Relaxed structures: Fm-3m BaO(100) on P-3m1 Sm2O2Se(01-11)

4 cells of BaO(100) on 2 of Sm2O2Se(01-11), with [011] along [2-1-10]; the film is strained by +0.7% and −1.1% in the plane and +0.4% along its normal. The learned potential PET-MAD placed the film on the substrate, for up to three pairs of terminations. DFT then relaxed up to 6 Å on each side of the interface, with the rest of the substrate held and the rest of the film rigid, and the same atoms of each slab alone.

The interface (28 Ba, 52 O, 12 Se and 24 Sm atoms), relaxed in r2SCAN+rVV10:
116
Lattice="3.9268 0 0 0 15.439 0 0 0 50.4" pbc="T T F"
O 3.926 3.087 7.6
O 1.962 10.806 7.6
Se 1.963 7.395 8.019
Se 0 15.115 8.019
Sm 1.962 2.127 8.122
Sm 3.925 9.847 8.122
Sm 3.926 5.106 8.477
Sm 1.962 12.826 8.477
O 1.963 4.166 9.173
O 3.926 11.886 9.173
O 1.965 1.567 10.291
O 0.001 9.287 10.291
Sm 3.926 0.562 10.961
Sm 1.963 8.282 10.961
Se 3.925 5.965 11.177
Se 1.962 13.685 11.177
Sm 1.965 3.622 11.318
Sm 0.001 11.341 11.318
O 0.002 2.641 11.993
O 1.965 10.36 11.993
O 0 0.104 13.186
O 1.963 7.823 13.186
Sm 0 6.793 13.943
Sm 1.963 14.512 13.943
Se 1.963 4.494 14.078
Se 0 12.214 14.078
Sm 0 2.196 14.213
Sm 1.963 9.915 14.213
O 1.963 1.165 14.97
O 0 8.885 14.97
O 0 6.325 16.239
O 1.963 14.045 16.239
Sm 1.963 5.295 16.996
Sm 0 13.014 16.996
Se 0 2.996 17.131
Se 1.963 10.716 17.131
Sm 1.963 0.698 17.266
Sm 0 8.417 17.266
O 1.963 7.387 18.023
O 0 15.106 18.023
O 1.963 4.838 19.325
O 0.001 12.56 19.267
Sm 1.965 11.582 19.984
Sm 3.926 3.785 20.116
Se 0.001 9.218 20.115
Se 1.963 1.505 20.202
Sm 1.963 6.894 20.334
Sm 0.002 14.648 20.327
O 3.926 5.934 21.123
O 1.965 13.614 21.066
O 1.967 11.049 22.209
O 3.923 3.285 22.381
Sm 0.003 10.055 22.814
Sm 1.963 2.274 23.206
Se 0.003 15.371 23.176
Sm 3.918 5.408 23.456
Se 1.965 7.876 23.509
Sm 1.97 13.109 23.451
O 1.955 4.429 23.954
O 0.006 11.982 23.968
O 1.974 1.85 25.539
O 3.91 5.693 25.89
O 1.977 13.595 26.033
Ba 0.016 0.226 26.183
Ba 0.024 8.168 26.279
Ba 1.945 4.223 26.388
Ba 0.016 11.836 26.488
O 1.992 9.834 26.787
Ba 1.999 13.789 29.214
O 0.042 0.308 29.265
Ba 2.008 2.18 29.324
O 0.046 4.064 29.347
Ba 2.022 6.094 29.319
O 0.048 7.881 29.308
Ba 1.992 9.922 29.272
O 0.04 11.962 29.327
Ba 0.044 0.277 32.01
O 2.008 2.207 32.01
Ba 0.044 4.137 32.01
O 2.008 6.067 32.01
Ba 0.044 7.996 32.01
O 2.008 9.926 32.01
Ba 0.044 11.856 32.01
O 2.008 13.786 32.01
O 0.044 0.277 34.778
Ba 2.008 2.207 34.778
O 0.044 4.137 34.778
Ba 2.008 6.067 34.778
O 0.044 7.996 34.778
Ba 2.008 9.926 34.778
O 0.044 11.856 34.778
Ba 2.008 13.786 34.778
Ba 0.044 0.277 37.546
O 2.008 2.207 37.546
Ba 0.044 4.137 37.546
O 2.008 6.067 37.546
Ba 0.044 7.996 37.546
O 2.008 9.926 37.546
Ba 0.044 11.856 37.546
O 2.008 13.786 37.546
Ba 2.01 2.211 40.328
Ba 2.01 6.071 40.328
Ba 2.01 9.931 40.328
Ba 2.01 13.79 40.328
O 0.036 0.282 40.387
O 0.036 4.142 40.387
O 0.036 8.001 40.387
O 0.036 11.861 40.387
O 2.003 2.199 42.922
O 2.003 6.059 42.922
O 2.003 9.919 42.922
O 2.003 13.779 42.922
Ba 0.043 0.276 43.062
Ba 0.043 4.136 43.062
Ba 0.043 7.996 43.062
Ba 0.043 11.855 43.062

The strained slab of Fm-3m BaO(100) alone (28 Ba and 28 O atoms), relaxed in r2SCAN+rVV10:
56
Lattice="3.9268 0 0 0 15.439 0 0 0 30.24" pbc="T T F"
Ba 0.014 0.357 6.842
Ba 0.014 4.216 6.842
Ba 0.014 8.076 6.842
Ba 0.014 11.936 6.842
O 1.976 2.285 6.981
O 1.976 6.144 6.981
O 1.976 10.004 6.981
O 1.976 13.864 6.981
O 0.014 0.358 9.492
O 0.014 4.218 9.492
O 0.014 8.077 9.492
O 0.014 11.937 9.492
Ba 1.978 2.286 9.574
Ba 1.978 6.146 9.574
Ba 1.978 10.006 9.574
Ba 1.978 13.865 9.574
Ba 0.015 0.356 12.352
O 1.979 2.286 12.352
Ba 0.015 4.216 12.352
O 1.979 6.146 12.352
Ba 0.015 8.076 12.352
O 1.979 10.006 12.352
Ba 0.015 11.936 12.352
O 1.979 13.865 12.352
O 0.015 0.356 15.12
Ba 1.979 2.286 15.12
O 0.015 4.216 15.12
Ba 1.979 6.146 15.12
O 0.015 8.076 15.12
Ba 1.979 10.006 15.12
O 0.015 11.936 15.12
Ba 1.979 13.865 15.12
Ba 0.015 0.356 17.888
O 1.979 2.286 17.888
Ba 0.015 4.216 17.888
O 1.979 6.146 17.888
Ba 0.015 8.076 17.888
O 1.979 10.006 17.888
Ba 0.015 11.936 17.888
O 1.979 13.865 17.888
O 0.007 0.361 20.729
Ba 1.981 2.29 20.67
O 0.007 4.221 20.729
Ba 1.981 6.15 20.67
O 0.007 8.081 20.729
Ba 1.981 10.01 20.67
O 0.007 11.94 20.729
Ba 1.981 13.87 20.67
O 1.974 2.279 23.264
O 1.974 6.138 23.264
O 1.974 9.998 23.264
O 1.974 13.858 23.264
Ba 0.014 0.355 23.404
Ba 0.014 4.215 23.404
Ba 0.014 8.075 23.404
Ba 0.014 11.935 23.404
